Relaxed surfaces of KHg4Ga5Se6S6 (P1)

Miller indices refer to the conventional cell with roughly a = 8.9 Å, b = 8.9 Å, c = 8.6 Å, alpha = 106.9°, beta = 107.6°, gamma = 108.2°. A slab's termination, or an adsorbate's site, needn't be the most stable one. Unless it was free, the lattice is the bulk crystal's, which may come from another functional.

A (101) slab (15 Ga, 12 Hg, 3 K, 18 S and 18 Se atoms), relaxed in r2SCAN with the first 22 atoms held:
66
Lattice="8.8992 0 0 -0.2849 14.141 0 0 0 28.5105" pbc="T T F"
Se 3.63 5.68 12.241
Se 2.738 1.781 12.349
S 1.542 12.29 12.461
Ga 4.492 3.46 12.721
Ga 3.282 13.651 12.915
S 0.561 8.08 13.131
Hg 2.3 9.977 13.154
S 8.223 0.79 13.369
Se 8.806 4.458 13.436
Ga 1.66 6.148 13.578
Ga 0.942 2.258 13.946
S 6.843 10.795 14.22
Hg 8.628 12.62 14.292
K 6.332 7.213 14.526
S 5.455 3.672 14.738
Hg 6.46 1.331 15.072
Se 4.134 13.699 15.175
Se 3.428 9.915 15.601
Ga 5.2 11.564 15.553
Se 2.606 6.394 15.799
S 1.672 2.104 16.059
Hg 3.421 3.886 16.27
Se 6.216 12.676 7.755
Se 5.315 8.759 7.956
S 4.447 5.128 8.086
S 3.415 0.82 8.278
Ga 6.609 10.642 8.747
Se 2.495 11.47 8.684
S 1.814 7.819 8.841
Hg 4.59 2.768 8.99
Ga 4.179 13.122 9.028
Ga 5.643 6.647 9.088
Ga 3.307 9.425 9.465
S 0.583 3.71 9.554
Hg 2.276 5.469 9.782
K 0.268 13.966 9.779
S 7.993 10.642 10.43
Hg 0.17 8.324 10.59
Se 6.994 6.576 10.972
Ga 8.017 4.34 11.063
Se 6.195 2.739 11.156
Se 5.085 13.422 11.33
S 4.148 9.073 11.544
Hg 5.777 10.957 11.889
Se -0.068 8.939 16.731
Se 0.798 12.854 16.684
S 8.169 5.171 16.946
Ga 1.665 10.668 17.171
Ga 0.823 6.756 17.402
S 6.958 1.104 17.616
S 5.537 7.804 17.735
Hg 8.833 2.778 17.937
Se 6.044 11.573 17.914
Ga 7.785 13.331 18.144
Hg 6.095 5.342 18.215
Ga 7.097 9.334 18.405
K 3.267 0.363 18.71
S 4.395 3.741 18.818
Hg 3.717 8.854 18.872
S 2.339 10.735 19.311
Ga 2.436 4.549 19.543
Se 1.755 6.785 19.622
Se 1.139 2.803 20.242
Se -0.218 13.608 20.349
S 7.501 9.027 20.563
Hg 8.347 11.209 20.672

A (101) slab (15 Ga, 12 Hg, 3 K, 18 S and 18 Se atoms), relaxed in r2SCAN with the first 24 atoms held:
66
Lattice="8.8992 0 0 -0.2849 14.141 0 0 0 28.7317" pbc="T T F"
S 4.159 9.064 12.03
Hg 5.909 10.846 12.241
Se 3.63 5.68 12.673
Se 2.738 1.781 12.781
S 1.542 12.29 12.893
Ga 4.492 3.46 13.153
Ga 3.282 13.651 13.347
S 0.561 8.08 13.563
Hg 2.3 9.977 13.586
S 8.223 0.79 13.801
Se 8.806 4.458 13.868
Ga 1.66 6.148 14.01
Ga 0.942 2.258 14.378
S 6.843 10.795 14.652
Hg 8.628 12.62 14.724
K 6.332 7.213 14.958
S 5.455 3.672 15.17
Hg 6.46 1.331 15.504
Se 4.134 13.699 15.607
Se 3.428 9.915 16.033
Ga 5.2 11.564 15.985
Se 2.606 6.394 16.231
S 1.672 2.104 16.491
Hg 3.421 3.886 16.702
Hg 7.26 2.17 7.776
Se 6.22 12.681 8.197
Se 5.313 8.748 8.397
S 4.454 5.109 8.51
S 3.391 0.795 8.761
Se 2.51 11.442 9.137
Ga 6.62 10.633 9.156
S 1.847 7.797 9.281
Hg 4.69 2.717 9.354
Ga 5.65 6.63 9.507
Ga 4.181 13.107 9.495
Ga 3.322 9.406 9.938
S 0.575 3.716 9.973
Hg 2.312 5.433 10.229
K 0.259 13.986 10.256
S 8.061 10.618 10.804
Hg 0.189 8.26 11.018
Se 6.984 6.561 11.406
Ga 8.012 4.323 11.5
Se 6.198 2.723 11.6
Se 5.099 13.358 11.785
Se 0.791 12.84 17.129
S 8.035 5.308 17.439
Se -0.124 8.988 17.366
Ga 1.714 10.657 17.625
Ga 0.835 6.76 17.88
S 6.986 1.114 18.074
Hg 8.771 2.924 18.298
Se 5.939 11.634 18.307
Ga 7.729 13.284 18.53
Hg 6.089 5.868 18.91
K 3.504 0.355 18.976
S 4.534 3.965 19.135
Ga 7.386 9.819 19.205
S 2.39 10.847 19.739
Hg 4.023 9.191 19.806
Ga 2.512 4.526 19.926
Se 1.837 6.764 20.05
S 6.106 8.067 20.071
Se 1.279 2.681 20.498
Se 8.453 12.956 20.784
S 7.928 10.803 21.133

A (10-1) slab (10 Ga, 8 Hg, 2 K, 12 S and 12 Se atoms), relaxed in r2SCAN with the first 17 atoms held:
44
Lattice="8.8992 0 0 3.639 8.9244 0 0 0 29.1784" pbc="T T F"
Hg 6.194 1.741 12.323
S 7.128 4.15 12.434
S 8.227 0.205 12.499
Ga 10.903 7.108 12.661
Hg 2.585 3.065 13.226
Se 3.713 5.509 13.348
Ga 7.353 8.303 13.893
S 4.444 1.486 14.099
Se 9.149 6.694 14.33
Hg 0.333 0.481 14.848
S 9.745 2.994 15.121
S 5.736 7.689 15.346
K 6.617 4.367 16.022
Se 7.192 0.54 16.623
Ga 9.978 7.204 16.615
Se 2.891 5.62 16.873
Ga 1.945 3.393 17.063
Hg 7.589 5.517 7.827
S 8.522 3.396 8.018
S 7.019 7.783 8.027
K 3.919 8.819 9.327
Se 4.638 5.131 9.473
Se 5.412 1.359 9.74
Ga 3.772 3.039 10.034
Ga 8.104 8.043 9.995
Hg 8.539 3.964 10.398
Se 9.996 6.612 10.443
S 1.854 2.416 10.884
Ga 5.484 5.542 11.687
Se 6.339 7.867 11.695
Se 3.918 2.059 17.469
Hg 6.387 8.641 17.671
S 8.213 6.747 17.94
Ga 8.252 0.829 18.798
Se 9.065 3.218 18.765
Hg 4.024 5.98 19.418
S 4.659 8.434 19.504
S 5.867 4.397 19.565
Ga 4.77 2.481 19.758
Hg 9.535 7.263 19.959
Se 6.51 0.853 20.488
Ga 1.732 3.601 20.557
S 10.902 5.674 21.249
Se 3.127 2.029 21.45

A (01-1) slab (10 Ga, 8 Hg, 2 K, 12 S and 12 Se atoms), relaxed in r2SCAN with the first 15 atoms held:
44
Lattice="8.8971 0 0 -3.5181 8.9728 0 0 0 28.8816" pbc="T T F"
Ga 6.288 1.698 12.232
S 3.478 8.556 12.442
K 2.775 4.533 12.656
S 1.951 1.217 13.143
Se 6.399 5.997 13.924
Hg -3.323 8.562 13.964
S 5.318 2.585 14.07
Se 1.234 7.335 14.812
Hg 3.701 0.81 15.02
S 0.297 3.794 15.237
Ga -0.586 5.849 15.431
Hg 7.158 2.314 15.757
S 4.573 8.945 16.304
Se 3.913 5.245 16.447
Ga 2.896 7.445 16.576
Se 7.314 2.799 7.846
Hg -1.35 6.291 7.759
S 2.844 8.05 8.135
Ga 6.036 1.127 8.793
Hg 1.279 6.353 9.023
S 1.935 4.034 9.281
Se 1.147 0.537 9.386
Ga 0.132 2.783 9.511
Hg 4.662 7.834 10.219
S 5.213 5.442 10.405
Se 4.532 1.845 10.522
Ga 2.697 0.272 11.206
Se 0.049 7.015 11.376
Ga -1.844 5.512 11.607
Se -0.79 3.27 11.77
Hg 1.835 3.731 17.235
S 2.684 1.302 17.349
Se -1.582 6.628 17.523
Ga 5.569 5.059 18.246
Se 6.33 2.766 18.4
Ga 4.437 1.297 18.748
Se 2.078 8.056 18.761
K 0.197 0.275 19.333
Ga 0.1 6.747 19.282
S 0.738 4.56 19.672
Hg 2.953 5.122 20.223
S 5.153 5.84 20.332
S -0.855 8.025 20.924
Se 3.731 1.03 21.04

A (1-10) slab (10 Ga, 8 Hg, 2 K, 12 S and 12 Se atoms), relaxed in r2SCAN with the first 15 atoms held:
44
Lattice="8.6327 0 0 -3.3827 9.0247 0 0 0 29.2665" pbc="T T F"
Ga 4.357 7.786 12.03
S 3.992 1.873 12.847
Ga 2.64 0.107 13.25
S 0.263 7.129 13.245
S -0.551 3.108 13.73
Hg -1.569 5.485 13.715
Hg 6.133 1.541 14.252
Se 3.476 7.995 14.281
K 2.642 4.296 14.986
Se 1.682 0.614 15.447
Ga 5.265 7.898 15.921
S 5.859 5.733 15.954
S 4.931 2.177 16.465
Se 1.068 7.259 17.007
Ga 3.567 0.483 17.058
Se 4.325 5.135 8.169
K -3.152 8.834 8.35
S 3.089 1.462 8.715
S -1.022 6.586 8.93
Ga 3.029 3.554 9.276
Ga 6.147 5.127 9.725
Se 7.038 2.821 9.803
S 2.845 8.089 10.379
Hg 4.901 1.247 10.474
Hg 0.664 6.693 10.662
Se 1.819 4.208 11.227
Se 0.892 0.344 11.543
Ga -0.001 2.679 11.578
Se 5.103 5.495 11.945
S 0.259 3.516 17.735
Hg -1.009 5.812 17.734
Hg 6.996 1.889 17.86
Se 4.554 8.458 18.217
Se 3.455 4.746 18.489
Ga 2.651 7.08 18.835
Se 2.493 0.817 19.205
Ga 1.761 3.113 19.406
Ga 5.309 4.528 19.916
S -2.044 6.336 20.173
Hg 4.825 0.712 20.488
S 6.215 2.705 20.677
S 1.97 7.392 20.925
Hg -0.117 5.227 21.108
Se 1.515 3.493 21.715

A (011) slab (15 Ga, 12 Hg, 3 K, 18 S and 18 Se atoms), relaxed in r2SCAN with the first 29 atoms held:
66
Lattice="8.8971 0 0 0.1674 14.0701 0 0 0 29.9753" pbc="T T F"
K 6.293 6.745 12.264
S 5.318 3.354 12.448
S 4.39 13.552 12.722
Hg 6.319 1.003 12.761
S 3.815 9.303 13.081
Hg 5.389 11.31 13.227
Se 2.752 5.802 13.477
Se 1.979 1.814 14.013
Ga 3.641 3.581 13.956
Se 1.035 12.348 14.175
S 8.836 8.1 14.255
Hg 1.779 9.778 14.576
Se 8.061 4.533 14.847
Ga 0.909 6.236 15.085
Se 7.144 0.887 15.324
Ga 0.159 2.389 15.516
S 5.47 7.133 15.594
S 6.265 11.333 15.66
Ga 8.067 12.683 15.672
Hg 7.219 8.996 16.057
Se 4.658 3.386 16.15
Ga 6.254 5.187 16.419
K 3.687 13.646 16.749
S 2.713 10.255 16.933
S 1.617 6.383 17.206
Hg 3.713 7.904 17.246
S 1.042 2.134 17.565
Hg 2.616 4.14 17.711
Se 9.043 12.703 17.961
S 7.72 10.473 7.635
K 8.83 13.475 8.209
Se 5.412 13.052 8.82
Hg 8.991 9.083 8.998
Ga 6.209 10.893 9.33
Se 4.722 9.033 9.353
S 2.524 1.164 9.737
Se 3.929 5.631 9.751
Hg 3.772 3.175 10.063
Se 2.014 11.734 10.394
Ga 3.846 13.442 10.537
S 0.099 4.53 10.874
Ga 1.955 5.721 11.038
Se 1.164 8.069 10.975
Ga 3.11 9.576 10.961
S 8.139 0.284 11.201
Hg 0.806 2.289 11.542
Se 7.389 10.633 11.551
Ga 0.151 12.337 11.916
Hg 7.654 2.506 18.495
Se 8.232 8.707 18.524
Ga 1.051 10.453 18.491
S 5.88 0.861 18.71
Se 7.241 5.135 18.689
Se 5.467 11.418 19.299
Ga 7.215 13.171 19.583
Ga 5.142 5.493 19.694
Se 4.477 7.727 19.916
Ga 6.461 9.197 20.1
S 3.579 4.06 20.269
Hg 4.167 1.631 20.443
Ga 3.543 12.033 20.614
Se 1.911 10.38 20.745
S 3.091 13.95 21.517
S 8.011 13.612 21.602
Hg 7.845 11.331 22.103
S 7.068 9.128 22.238
